Relaxed point defects in TeSe4Zn5 (I-4)

Each is one defect in a periodic cell, named by the atoms that it adds and removes. Nearby atoms may have rearranged, and its site needn't be the most stable one. Unless it was free, the lattice is the bulk crystal's, which may come from another functional.

One Se vacancy (Se19Te5Zn25, charge +2), loosely relaxed in r2SCAN:
49
Lattice="0 9.098 -5.7551 9.098 0 -5.7551 -4.549 -4.549 -8.6327" pbc="T T T"
Se 3.657 1.793 -17.234
Zn 5.541 2.601 -15.901
Zn 0.061 4.57 -15.833
Zn 1.902 0.961 -15.726
Se 2.739 -0.913 -14.411
Se 0.902 2.766 -14.397
Te 4.596 4.557 -14.433
Zn 0.956 -1.897 -13.041
Zn 4.491 0.015 -12.991
Zn -0.928 1.848 -13.045
Zn 2.685 3.579 -12.922
Zn -2.647 5.52 -12.899
Zn 6.016 5.306 -12.481
Se 5.403 -1.794 -11.562
Se -1.808 3.63 -11.554
Se 1.832 5.466 -11.554
Se 1.814 -3.632 -11.523
Te 0.012 -0.009 -11.503
Se 3.641 1.799 -11.512
Se 7.332 3.601 -11.49
Se 5.434 7.363 -11.461
Zn 0.243 4.1 -10.432
Zn 6.951 -0.497 -10.335
Zn 3.576 -2.633 -10.15
Zn 5.472 2.663 -10.138
Zn 3.589 6.439 -10.118
Zn -1.883 -0.951 -9.988
Zn 1.909 0.927 -9.99
Zn 7.216 8.122 -9.922
Se -0.917 -2.77 -8.651
Se 2.808 8.243 -8.662
Se 2.742 -0.924 -8.629
Se -2.76 0.88 -8.625
Se 6.298 0.934 -8.578
Se 0.918 2.74 -8.611
Te 4.556 4.569 -8.628
Zn 0.909 -1.916 -7.32
Zn -0.969 1.866 -7.306
Zn 8.168 1.937 -7.302
Zn 4.478 -0.007 -7.188
Zn 2.708 3.58 -7.124
Zn 1.428 7.42 -6.925
Te 9.046 0.012 -5.755
Te 0.038 -0.011 -5.746
Se 3.64 1.788 -5.742
Se 1.791 5.396 -5.748
Zn -0.024 4.575 -4.279
Zn 1.891 1.019 -4.209
Se 0.907 2.795 -2.878

One Se vacancy (Se19Te5Zn25, charge -2), loosely relaxed in r2SCAN:
49
Lattice="0 9.098 -5.7551 9.098 0 -5.7551 -4.549 -4.549 -8.6327" pbc="T T T"
Se 3.667 1.787 -17.256
Zn 5.545 2.694 -15.922
Zn 1.891 0.961 -15.755
Zn -0.012 4.529 -15.849
Se 2.734 -0.934 -14.404
Se 0.912 2.768 -14.366
Te 4.593 4.558 -14.355
Zn 6.574 6.318 -13.697
Zn 0.929 -1.901 -13.017
Zn 4.53 -0.014 -12.963
Zn -0.97 1.99 -12.935
Zn 2.688 3.602 -12.854
Zn -2.694 5.377 -12.9
Se 1.793 -3.688 -11.555
Se 5.386 -1.847 -11.594
Se 7.299 3.774 -11.621
Se 5.491 7.324 -11.582
Te 0.009 0.014 -11.478
Se 3.661 1.786 -11.489
Se 1.808 5.434 -11.493
Se -1.687 3.755 -11.361
Zn 3.58 -2.72 -10.171
Zn 5.58 2.757 -10.224
Zn 3.633 6.497 -10.228
Zn 7.26 8.124 -10.073
Zn -1.899 -0.965 -9.969
Zn 1.919 0.948 -9.938
Zn 7.042 -1.233 -9.71
Zn 0.294 5.04 -9.453
Se 6.289 0.985 -8.671
Se -0.904 -2.78 -8.624
Se 2.751 -0.948 -8.611
Se -2.748 0.898 -8.612
Te 4.524 4.584 -8.639
Se 2.761 8.159 -8.636
Se 0.901 2.692 -8.542
Zn 0.8 6.682 -7.713
Zn 8.13 1.812 -7.265
Zn 0.939 -1.908 -7.217
Zn 4.557 0.04 -7.186
Zn -0.967 1.872 -7.122
Zn 2.647 3.585 -7.057
Te 0.051 8.885 -5.944
Se 3.602 1.771 -5.703
Se 1.829 5.451 -5.688
Te -0.142 -0.14 -5.593
Zn -0.031 4.508 -4.362
Zn 1.835 0.892 -4.2
Se 0.886 2.751 -2.858

One Te vacancy (Se20Te4Zn25, charge +2), relaxed in r2SCAN:
49
Lattice="0 9.098 -5.7551 9.098 0 -5.7551 -4.549 -4.549 -8.6327" pbc="T T T"
Se 3.68 1.77 -17.262
Zn 5.488 2.691 -15.871
Zn 0.02 4.53 -15.799
Zn 1.905 0.931 -15.724
Se 2.773 -0.941 -14.363
Se 0.932 2.756 -14.398
Te 4.555 4.564 -14.349
Zn 0.907 -1.896 -13.051
Zn -0.906 1.895 -13.057
Zn 4.58 0.037 -12.969
Zn 2.662 3.584 -12.844
Zn 6.47 5.468 -12.834
Zn -2.286 5.695 -12.578
Se 1.796 -3.624 -11.514
Se 5.428 -1.778 -11.518
Te 0.003 0.001 -11.517
Se 3.64 1.774 -11.511
Se -1.804 3.617 -11.527
Se 7.301 3.612 -11.507
Se 1.781 5.447 -11.515
Se 5.469 7.319 -11.541
Zn 5.471 2.645 -10.165
Zn 3.597 6.427 -10.185
Zn 3.607 -2.672 -10.118
Zn 0.002 4.52 -10.076
Zn -1.893 -0.906 -9.988
Zn 1.896 0.952 -9.986
Zn 6.841 7.945 -9.686
Se -0.917 -2.75 -8.665
Se 2.768 -0.905 -8.644
Se -2.757 0.922 -8.648
Se 6.327 0.873 -8.631
Se 0.911 2.764 -8.641
Te 4.548 4.548 -8.626
Se -0.922 6.343 -8.633
Se 2.778 8.217 -8.645
Zn 7.959 2.249 -7.58
Zn 1.159 6.823 -7.59
Zn 0.981 -1.903 -7.301
Zn -0.947 1.902 -7.304
Zn 4.505 0.028 -7.18
Zn 2.647 3.587 -7.107
Te -0.008 -0.012 -5.796
Se 3.617 1.793 -5.746
Se 1.79 5.469 -5.733
Zn -0.021 4.52 -4.354
Zn -1.871 -0.939 -4.26
Zn 1.854 0.935 -4.268
Se 0.928 2.756 -2.883

One Te vacancy (Se20Te4Zn25, charge -2), relaxed in r2SCAN:
49
Lattice="0 9.098 -5.7551 9.098 0 -5.7551 -4.549 -4.549 -8.6327" pbc="T T T"
Se 3.657 1.768 -17.3
Zn 5.544 2.65 -16.008
Zn 0.072 4.566 -16.006
Zn 1.928 0.953 -15.732
Zn 4.314 -2.844 -15.161
Se 2.801 -0.909 -14.378
Se 0.919 2.791 -14.415
Te 4.519 4.525 -14.435
Zn -0.993 1.962 -13.074
Zn 0.992 -1.929 -13.029
Zn 4.521 0.04 -12.907
Zn 2.656 3.607 -12.852
Zn 6.366 5.506 -12.881
Se 1.92 -3.761 -11.714
Se -1.934 3.772 -11.714
Te 0.023 0.05 -11.561
Se 5.445 -1.746 -11.505
Se 7.293 3.644 -11.499
Se 1.773 5.463 -11.495
Se 5.389 7.302 -11.492
Se 3.699 1.846 -11.44
Zn 7.767 7.824 -10.699
Zn 3.536 -2.661 -10.244
Zn -0.14 4.563 -10.182
Zn -1.833 -0.961 -10.023
Zn 1.902 0.972 -9.992
Zn 5.605 2.59 -10.01
Zn 3.519 6.518 -10.041
Zn 7.155 -0.929 -9.922
Se -0.843 -2.784 -8.703
Se 2.759 -0.904 -8.655
Se -2.759 0.908 -8.661
Se 0.854 2.795 -8.682
Te 4.549 4.555 -8.607
Se -0.953 6.319 -8.634
Se 2.6 8.169 -8.453
Se 6.519 0.91 -8.449
Zn -3.138 -3.358 -7.678
Zn 0.933 -1.891 -7.287
Zn -0.968 1.896 -7.28
Zn 4.604 -0.002 -7.23
Zn 2.628 3.593 -7.117
Zn 0.318 7.309 -6.673
Se 3.633 1.779 -5.758
Te -0.013 0.001 -5.743
Se 1.755 5.422 -5.739
Zn 0.027 4.469 -4.25
Zn 1.938 0.891 -4.182
Se 0.93 2.687 -2.827

One Te vacancy (Se20Te4Zn25, charge -1, atomic moments summing to 0.6 μB), relaxed in r2SCAN:
49
Lattice="0 9.098 -5.7551 9.098 0 -5.7551 -4.549 -4.549 -8.6327" pbc="T T T"
Se 3.661 1.787 -17.315
Zn 5.531 2.662 -15.986
Zn 0.065 4.494 -15.989
Zn 1.955 0.874 -15.75
Se 2.889 -1.04 -14.429
Se 0.945 2.737 -14.43
Te 4.522 4.533 -14.425
Zn 1.008 -1.919 -13.11
Zn -0.986 1.952 -13.084
Zn 4.539 0.03 -12.963
Zn 2.652 3.592 -12.852
Zn 6.381 5.497 -12.869
Se 1.918 -3.761 -11.727
Se -1.889 3.775 -11.669
Se 5.463 -1.781 -11.572
Te 0.024 0.024 -11.597
Se 3.69 1.811 -11.477
Se 7.287 3.635 -11.491
Se 1.787 5.469 -11.506
Se 5.378 7.32 -11.528
Zn 7.482 8.054 -10.4
Zn 3.585 -2.674 -10.254
Zn -1.844 -0.97 -10.065
Zn -0.084 4.641 -10.116
Zn 7.16 -0.931 -9.954
Zn 1.885 0.978 -10.015
Zn 5.57 2.584 -10.036
Zn 3.53 6.509 -10.048
Se -0.834 -2.791 -8.732
Se 2.751 -0.917 -8.699
Se -2.74 0.903 -8.694
Se 0.851 2.814 -8.683
Te 4.536 4.548 -8.606
Se -0.937 6.405 -8.55
Se 6.493 0.897 -8.499
Se 2.616 8.171 -8.479
Zn -2.887 -3.505 -7.482
Zn 0.945 -1.887 -7.295
Zn 4.571 0.03 -7.278
Zn -0.972 1.899 -7.286
Zn 2.574 3.688 -7.1
Zn 0.286 7.586 -6.629
Zn 8.861 1.414 -6.543
Te -0.007 0.001 -5.756
Se 3.61 1.821 -5.789
Se 1.661 5.558 -5.716
Zn 1.952 0.898 -4.197
Zn 0.008 4.446 -4.231
Se 0.901 2.628 -2.787

One Zn vacancy (Se20Te5Zn24, charge -2), loosely relaxed in r2SCAN:
49
Lattice="0 9.098 -5.7551 9.098 0 -5.7551 -4.549 -4.549 -8.6327" pbc="T T T"
Se 3.655 1.799 -17.27
Zn 5.595 2.639 -15.951
Zn 0.012 4.628 -15.819
Zn 1.916 0.968 -15.738
Se 2.774 -0.905 -14.408
Se 0.896 2.763 -14.396
Te 4.546 4.543 -14.413
Te -4.389 4.625 -14.288
Zn 0.987 -1.897 -13.032
Zn -0.984 1.951 -12.976
Zn 4.564 -0.049 -12.883
Zn 2.648 3.613 -12.881
Zn 6.437 5.513 -12.905
Se 5.463 -1.837 -11.568
Se -1.841 3.695 -11.568
Se 1.82 -3.658 -11.537
Te -0.002 -0.003 -11.517
Se 3.639 1.811 -11.507
Se 7.304 3.648 -11.526
Se 1.77 5.457 -11.519
Se 5.459 7.314 -11.517
Zn 3.649 -2.595 -10.207
Zn 5.505 2.648 -10.152
Zn 3.574 6.454 -10.172
Zn -0.09 4.497 -10.132
Zn 7.304 8.185 -10.082
Zn 7.103 -0.988 -10.034
Zn 1.896 0.947 -9.988
Zn -1.837 -1.039 -9.934
Se -0.956 -2.829 -8.595
Se 2.75 -0.907 -8.629
Se -2.763 0.873 -8.632
Se 6.345 0.905 -8.626
Se 0.901 2.764 -8.636
Te 4.546 4.557 -8.634
Se -0.905 6.341 -8.649
Se 2.764 8.188 -8.634
Zn 0.878 -1.925 -7.353
Zn -0.962 1.868 -7.287
Zn 4.544 -0.003 -7.204
Zn 8.194 1.799 -7.227
Zn 0.879 7.286 -7.242
Zn 2.647 3.598 -7.099
Se 1.783 5.459 -5.768
Te -0.014 -0.016 -5.747
Se 3.649 1.791 -5.746
Zn 0.007 4.55 -4.31
Zn 1.884 0.945 -4.222
Se 0.911 2.765 -2.877

One Zn vacancy (Se20Te5Zn24, charge -1, atomic moments summing to 0.7 μB), relaxed in r2SCAN:
49
Lattice="0 9.098 -5.7551 9.098 0 -5.7551 -4.549 -4.549 -8.6327" pbc="T T T"
Se 3.653 1.796 -17.258
Zn 5.57 2.63 -15.929
Zn 0.008 4.63 -15.828
Zn 1.913 0.958 -15.743
Se 2.778 -0.905 -14.391
Se 0.905 2.762 -14.402
Te 4.537 4.547 -14.411
Te -4.377 4.612 -14.262
Zn 0.975 -1.89 -13.05
Zn -0.971 1.915 -13.043
Zn 4.568 -0.048 -12.88
Zn 2.647 3.604 -12.874
Zn 6.434 5.512 -12.904
Se 5.475 -1.84 -11.556
Se -1.83 3.624 -11.565
Se 1.811 -3.635 -11.535
Te -0.008 0.006 -11.512
Se 3.652 1.807 -11.499
Se 7.309 3.647 -11.526
Se 1.773 5.46 -11.521
Se 5.465 7.318 -11.513
Zn 3.644 -2.585 -10.211
Zn 5.521 2.649 -10.152
Zn 3.577 6.458 -10.174
Zn -0.085 4.537 -10.133
Zn 7.292 8.178 -10.061
Zn 7.108 -0.966 -10.031
Zn 1.902 0.953 -9.994
Zn -1.839 -1.042 -9.938
Se 0.882 2.767 -8.659
Se -0.965 -2.836 -8.588
Se 2.746 -0.904 -8.627
Se -2.76 0.87 -8.624
Se 6.361 0.913 -8.599
Te 4.545 4.555 -8.637
Se -0.91 6.356 -8.645
Se 2.764 8.188 -8.632
Zn 0.875 -1.925 -7.355
Zn -0.96 1.873 -7.29
Zn 4.542 0 -7.201
Zn 8.204 1.829 -7.227
Zn 0.887 7.28 -7.247
Zn 2.633 3.595 -7.126
Te -0.012 -0.014 -5.751
Se 3.641 1.802 -5.755
Se 1.774 5.449 -5.769
Zn 0 4.548 -4.307
Zn 1.89 0.941 -4.231
Se 0.915 2.761 -2.875

One interstitial Se atom (Se21Te5Zn25, charge -2), loosely relaxed in r2SCAN:
51
Lattice="0 9.098 -5.7551 9.098 0 -5.7551 -4.549 -4.549 -8.6327" pbc="T T T"
Se 3.678 1.816 -17.3
Zn 5.667 2.636 -16.02
Zn 1.916 0.851 -15.876
Zn 0.285 4.853 -15.698
Se 0.784 2.624 -14.624
Te 4.516 4.363 -14.526
Se 2.795 -0.92 -14.426
Zn 2.625 3.192 -13.248
Zn 0.977 -1.874 -13.057
Zn -1.007 1.88 -13.139
Zn 4.619 -0.07 -13.003
Zn -2.58 5.478 -12.909
Zn 5.871 5.476 -12.567
Se 2.091 5.112 -12.041
Se 5.565 -1.786 -11.558
Te 0 0.017 -11.557
Se 3.653 1.668 -11.582
Se -1.636 3.653 -11.576
Se 1.969 -3.518 -11.523
Se 7.214 3.635 -11.523
Se 5.23 7.419 -11.263
Zn 0.421 4.461 -10.358
Zn 5.441 2.628 -10.194
Zn 3.779 -2.642 -10.136
Zn -1.848 -0.952 -9.985
Zn 1.929 0.876 -10
Zn 7.202 8.19 -9.996
Zn 3.475 6.817 -9.676
Se 1.154 6.531 -9.487
Se -2.702 0.912 -8.66
Se 0.931 2.686 -8.689
Te 4.512 4.551 -8.707
Se 2.841 -0.925 -8.63
Se 6.308 0.953 -8.621
Se -0.8 -2.586 -8.492
Se -1.647 6.32 -8.309
Se 2.957 8.757 -8.262
Zn 8.167 1.854 -7.29
Zn 0.493 6.948 -7.272
Zn 4.561 0.024 -7.152
Zn -0.91 1.883 -7.249
Zn 2.629 3.622 -7.172
Zn 1.114 -1.94 -7.118
Se 3.659 1.867 -5.779
Se 1.696 5.394 -5.756
Te 0.023 9.058 -5.773
Te 0.059 0.051 -5.672
Zn -0.087 4.527 -4.33
Zn 1.988 1.058 -4.157
Zn -1.868 -0.978 -4.113
Se 0.881 2.845 -2.843

One interstitial Se atom (Se21Te5Zn25, charge -1, atomic moments summing to 0.7 μB), loosely relaxed in r2SCAN:
51
Lattice="0 9.098 -5.7551 9.098 0 -5.7551 -4.549 -4.549 -8.6327" pbc="T T T"
Se 3.661 1.787 -17.317
Zn 5.612 2.576 -16.03
Zn 1.899 0.892 -15.857
Zn 0.172 4.702 -15.765
Se 0.898 2.682 -14.524
Te 4.654 4.443 -14.531
Se 2.774 -0.889 -14.415
Te 4.599 -4.468 -14.271
Se 7.555 7.037 -13.706
Zn 2.783 3.317 -13.165
Zn 0.978 -1.901 -13.065
Zn -0.918 1.829 -13.123
Zn 4.595 -0.048 -12.998
Zn -2.563 5.547 -12.818
Zn 6.141 5.463 -12.68
Se 2.026 5.21 -11.93
Se 3.692 1.715 -11.562
Se -1.693 3.588 -11.604
Se 7.297 3.629 -11.552
Se 1.898 -3.588 -11.526
Se 5.53 -1.745 -11.503
Te 0.04 -0.017 -11.536
Se 5.196 7.313 -11.296
Zn 0.319 4.205 -10.385
Zn 3.706 -2.665 -10.16
Zn 5.454 2.741 -10.203
Zn -1.851 -0.972 -10.011
Zn 1.981 0.836 -10.017
Zn 3.181 6.517 -9.981
Zn 7.152 8.137 -10.028
Zn 7.132 -0.781 -9.929
Se 0.688 6.295 -9.394
Se -2.722 0.878 -8.675
Se 0.973 2.596 -8.667
Te 4.473 4.605 -8.695
Se -0.835 -2.677 -8.575
Se 2.853 -0.951 -8.63
Se 6.261 1.106 -8.604
Se 2.89 8.486 -8.433
Zn -0.925 1.846 -7.293
Zn 8.164 1.888 -7.262
Zn 1.047 -1.91 -7.231
Zn 2.665 3.573 -7.158
Zn 1.019 7.261 -7.179
Zn 4.602 -0.023 -7.144
Se 3.656 1.809 -5.758
Se 1.786 5.398 -5.755
Te 0.034 0.02 -5.709
Zn -0.025 4.535 -4.344
Zn 1.941 1.017 -4.18
Se 0.894 2.808 -2.863

One interstitial Te atom (Se20Te6Zn25, charge -2), loosely relaxed in r2SCAN:
51
Lattice="0 9.098 -5.7551 9.098 0 -5.7551 -4.549 -4.549 -8.6327" pbc="T T T"
Te 4.225 4.392 -19.745
Se 3.486 1.693 -17.145
Zn 5.439 2.516 -15.911
Zn -0.111 4.362 -15.746
Zn 1.767 0.872 -15.636
Te 4.501 4.445 -14.378
Se 2.672 -0.949 -14.284
Se 0.733 2.592 -14.267
Zn 6.474 5.45 -12.967
Zn 4.531 -0.071 -12.937
Zn -1.34 1.582 -12.886
Zn 2.579 3.427 -12.902
Zn 0.872 -1.853 -12.85
Zn -2.788 5.38 -12.83
Se -2.716 -0.386 -12.291
Se 7.329 3.598 -11.575
Se 5.393 -1.84 -11.495
Se 3.746 1.758 -11.488
Se -1.854 3.559 -11.452
Se 1.781 5.287 -11.529
Se 5.513 7.201 -11.549
Se 1.647 -3.636 -11.328
Te 0.297 0.061 -11.23
Zn 3.716 6.153 -10.306
Zn 5.604 2.591 -10.155
Zn 3.571 -2.725 -10.114
Zn -1.894 -1.061 -10.069
Zn -0.027 4.467 -10.064
Zn 2.172 0.925 -9.804
Zn 6.933 8.057 -9.651
Se 3.065 8.002 -8.953
Se 6.25 0.766 -8.654
Se -0.917 6.345 -8.726
Se -0.979 -2.909 -8.568
Se -2.783 0.788 -8.628
Se 0.94 2.732 -8.595
Te 4.567 4.395 -8.632
Se 2.797 -1.037 -8.494
Zn 0.863 7.847 -7.681
Zn 0.897 -2.084 -7.297
Zn -0.956 1.818 -7.345
Zn 4.549 -0.064 -7.116
Zn 7.782 1.666 -6.969
Zn 2.525 3.818 -7.048
Se 1.635 5.944 -6.275
Te -0.012 -0.111 -5.877
Se 3.729 1.886 -5.842
Zn -0.091 4.97 -4.687
Zn 2.089 0.747 -4.537
Zn -1.91 -1.003 -4.305
Te 0.905 1.408 -2.397

One interstitial Te atom (Se20Te6Zn25, charge -1, atomic moments summing to 0.6 μB), loosely relaxed in r2SCAN:
51
Lattice="0 9.098 -5.7551 9.098 0 -5.7551 -4.549 -4.549 -8.6327" pbc="T T T"
Se 3.502 1.734 -17.172
Zn 5.451 2.547 -15.925
Zn -0.067 4.432 -15.758
Zn 1.782 0.9 -15.663
Te 4.495 4.466 -14.4
Se 2.663 -0.933 -14.303
Se 0.775 2.644 -14.3
Zn 0.875 -1.894 -12.906
Zn 4.526 -0.074 -12.942
Zn -1.197 1.651 -12.95
Zn 2.599 3.471 -12.892
Zn -2.729 5.386 -12.876
Zn 6.418 5.447 -12.935
Se -2.779 -0.516 -12.293
Se 7.29 3.596 -11.568
Se 5.399 -1.866 -11.532
Se 3.723 1.761 -11.502
Se -1.842 3.557 -11.483
Se 1.789 5.303 -11.492
Se 5.442 7.207 -11.529
Se 1.689 -3.668 -11.415
Te 0.249 0.05 -11.324
Te 8.865 8.931 -11.281
Zn 5.567 2.587 -10.152
Zn 3.663 6.19 -10.209
Zn 3.565 -2.716 -10.144
Zn -0.031 4.467 -10.065
Zn -1.817 -0.967 -9.967
Zn 2.105 0.946 -9.858
Zn 6.984 8.042 -9.785
Se 2.949 8.021 -8.823
Se 6.242 0.756 -8.664
Se -0.938 6.318 -8.691
Se 2.769 -1.014 -8.553
Se -2.788 0.835 -8.613
Se 0.917 2.723 -8.605
Te 4.561 4.393 -8.608
Se -0.898 -2.864 -8.548
Zn 0.887 7.587 -7.561
Zn -0.954 1.831 -7.316
Zn 0.956 -2.056 -7.244
Zn 4.516 -0.074 -7.148
Zn 7.754 1.713 -7.03
Zn 2.556 3.686 -7.049
Se 1.697 5.781 -6.16
Te -0.024 -0.096 -5.829
Se 3.686 1.812 -5.807
Zn -0.152 4.899 -4.623
Zn 2.029 0.717 -4.453
Zn -1.928 -1.035 -4.298
Te 0.949 1.704 -2.332

One interstitial Zn atom (Se20Te5Zn26, charge +2), relaxed in r2SCAN:
51
Lattice="0 9.098 -5.7551 9.098 0 -5.7551 -4.549 -4.549 -8.6327" pbc="T T T"
Se 3.661 1.806 -17.285
Zn 5.517 2.627 -15.894
Zn 0.013 4.691 -15.863
Zn 1.989 0.925 -15.755
Te 4.526 -4.523 -14.371
Se 2.769 -0.916 -14.407
Se 0.895 2.778 -14.423
Te 4.516 4.538 -14.422
Zn 0.972 -1.882 -13.051
Zn 4.558 -0.023 -12.977
Zn -0.953 1.902 -12.892
Zn -2.665 5.516 -12.854
Zn 6.388 5.494 -12.891
Zn 2.773 3.638 -12.77
Se 1.791 -3.644 -11.555
Se 7.307 3.641 -11.554
Se 5.429 -1.788 -11.523
Te 0.009 -0.024 -11.499
Se 3.629 1.755 -11.514
Se -1.816 3.664 -11.497
Se 1.751 5.438 -11.531
Se 5.448 7.31 -11.542
Zn 5.587 2.473 -10.296
Zn 3.59 6.421 -10.282
Zn 3.574 -2.648 -10.18
Zn -0.014 4.534 -10.074
Zn -1.894 -0.941 -9.975
Zn 1.89 0.937 -9.969
Zn 7.177 8.132 -10.01
Se 2.754 -0.92 -8.651
Se 0.889 2.75 -8.654
Te 4.568 4.488 -8.685
Se -0.965 6.309 -8.66
Se 2.729 8.161 -8.657
Se -0.924 -2.743 -8.621
Se -2.756 0.896 -8.632
Se 6.331 0.88 -8.638
Zn 0.964 -1.895 -7.313
Zn -0.94 1.858 -7.292
Zn 8.124 1.885 -7.298
Zn 0.772 7.244 -7.295
Zn 4.522 -0.022 -7.224
Zn 3.607 6.395 -7.166
Zn 2.619 3.486 -7.121
Te -0.012 -0.032 -5.763
Se 1.785 5.455 -5.776
Se 3.669 1.77 -5.75
Zn -1.923 -0.971 -4.253
Zn 1.823 1.069 -4.346
Zn -0.133 4.474 -4.232
Se 0.904 2.759 -2.87

One interstitial Zn atom (Se20Te5Zn26, charge +1, atomic moments summing to 0.6 μB), relaxed in r2SCAN:
51
Lattice="0 9.098 -5.7551 9.098 0 -5.7551 -4.549 -4.549 -8.6327" pbc="T T T"
Te 4.538 4.546 -20.133
Se 3.622 1.806 -17.259
Zn 5.496 2.643 -15.911
Zn 0.011 4.63 -15.837
Zn 1.939 0.939 -15.727
Se 2.751 -0.932 -14.406
Te 4.558 4.564 -14.412
Se 0.977 2.815 -14.337
Zn 0.947 -1.894 -13.049
Zn 4.547 -0.035 -12.987
Zn -0.959 1.893 -12.967
Zn -2.66 5.502 -12.863
Zn 6.437 5.507 -12.882
Zn 2.782 3.641 -12.777
Se 7.278 3.62 -11.556
Se 1.782 -3.647 -11.541
Se 5.439 -1.797 -11.529
Te -0.015 -0.02 -11.514
Se 3.634 1.731 -11.522
Se -1.805 3.645 -11.515
Se 1.776 5.458 -11.508
Se 5.451 7.314 -11.536
Zn 5.557 2.484 -10.262
Zn 3.577 -2.653 -10.181
Zn 3.596 6.451 -10.222
Zn -0.009 4.533 -10.083
Zn -1.911 -0.96 -9.991
Zn 1.886 0.923 -9.994
Zn 7.181 8.134 -10.002
Se 2.751 -0.923 -8.651
Se -2.774 0.893 -8.656
Se 0.892 2.743 -8.67
Te 4.593 4.459 -8.718
Se 2.716 8.27 -8.71
Se -0.916 -2.751 -8.624
Se 6.343 0.85 -8.64
Se -0.908 6.319 -8.649
Zn 0.959 -1.895 -7.293
Zn -0.965 1.879 -7.318
Zn 8.126 1.864 -7.291
Zn 0.876 7.221 -7.289
Zn 4.524 -0.015 -7.221
Zn 3.605 6.412 -7.151
Zn 2.618 3.547 -7.142
Te -0.03 -0.01 -5.786
Se 3.654 1.8 -5.787
Se 1.695 5.399 -5.708
Zn -1.902 -0.993 -4.252
Zn 1.829 1.07 -4.339
Zn -0.139 4.487 -4.248
Se 0.875 2.758 -2.865

Se in place of one Zn atom (Se21Te5Zn24, charge +2), relaxed in r2SCAN:
50
Lattice="0 9.098 -5.7551 9.098 0 -5.7551 -4.549 -4.549 -8.6327" pbc="T T T"
Se 3.649 1.759 -17.259
Zn 5.424 2.628 -15.857
Zn 0.027 4.441 -15.899
Zn 1.88 0.929 -15.759
Se 2.736 -0.907 -14.381
Se 0.932 2.75 -14.401
Te 4.564 4.564 -14.369
Zn -0.901 1.798 -13.13
Zn 0.917 -1.898 -13.049
Zn 4.479 0.096 -12.999
Zn 2.664 3.596 -12.858
Se -2.611 5.516 -12.833
Zn 6.463 5.493 -12.837
Se 1.779 -3.637 -11.524
Te 0.021 -0.002 -11.487
Se 3.656 1.819 -11.487
Se -1.729 3.491 -11.464
Se 7.31 3.635 -11.517
Se 1.796 5.458 -11.532
Se 5.489 7.324 -11.521
Te 9.074 9.078 -11.521
Se 5.337 -1.649 -11.415
Zn 5.529 2.66 -10.152
Zn 3.626 6.421 -10.183
Zn 3.512 -2.687 -10.088
Zn -1.964 -0.88 -10.06
Zn 1.915 0.984 -9.981
Zn 0.074 4.591 -10.03
Zn 7.144 8.09 -9.889
Se -0.814 -2.715 -8.793
Se 2.766 8.179 -8.676
Se 2.767 -0.877 -8.632
Se -2.767 0.905 -8.626
Se 6.357 0.903 -8.604
Se 0.891 2.761 -8.639
Te 4.545 4.538 -8.644
Se -0.897 6.355 -8.606
Zn 1.003 -1.868 -7.255
Zn -0.959 1.912 -7.28
Zn 8.136 2.005 -7.328
Zn 1.043 7.126 -7.327
Zn 4.551 0.008 -7.175
Zn 2.657 3.58 -7.131
Te -0.023 -0.001 -5.782
Se 3.633 1.791 -5.761
Se 1.788 5.426 -5.761
Zn 1.892 0.937 -4.267
Zn -0.019 4.535 -4.34
Zn -1.84 -0.926 -4.19
Se 0.904 2.752 -2.92

Te in place of one Zn atom (Se20Te6Zn24, charge +2), relaxed in r2SCAN:
50
Lattice="0 9.098 -5.7551 9.098 0 -5.7551 -4.549 -4.549 -8.6327" pbc="T T T"
Se 3.652 1.749 -17.263
Zn 0.064 4.425 -15.95
Zn 1.874 0.933 -15.765
Zn 5.414 2.594 -15.833
Se 2.737 -0.894 -14.378
Se 0.928 2.756 -14.409
Te 4.552 4.563 -14.386
Zn 0.935 -1.927 -13.055
Zn -0.887 1.763 -13.142
Zn 4.453 0.126 -12.98
Zn 2.653 3.616 -12.863
Zn 6.449 5.487 -12.851
Te -2.536 5.568 -12.778
Se 1.82 -3.659 -11.554
Te 0.053 -0.019 -11.511
Se 3.635 1.855 -11.484
Se 7.303 3.637 -11.524
Se 1.775 5.461 -11.529
Se 5.486 7.316 -11.526
Se -1.699 3.38 -11.406
Se 5.255 -1.554 -11.337
Zn 5.521 2.672 -10.155
Zn 3.615 6.423 -10.192
Zn 3.47 -2.667 -10.055
Zn -1.941 -0.853 -10.091
Zn 1.911 0.987 -9.98
Zn 0.08 4.558 -10.014
Zn 7.221 -0.906 -9.912
Zn 7.173 8.073 -9.918
Se -0.732 -2.693 -8.889
Se 2.764 8.177 -8.683
Se 2.754 -0.856 -8.601
Se -2.773 0.877 -8.606
Se 6.35 0.937 -8.583
Se 0.9 2.75 -8.614
Te 4.535 4.545 -8.645
Se -0.913 6.342 -8.624
Zn 1.042 7.097 -7.357
Zn 0.996 -1.858 -7.255
Zn -0.967 1.906 -7.277
Zn 8.141 2.034 -7.328
Zn 4.552 0.014 -7.166
Zn 2.667 3.572 -7.119
Te -0.052 -0.013 -5.767
Se 1.786 5.421 -5.766
Se 3.631 1.785 -5.748
Zn 1.881 0.929 -4.27
Zn -0.021 4.528 -4.348
Se 0.914 2.757 -2.923
Te -0.019 -0.024 -0.053
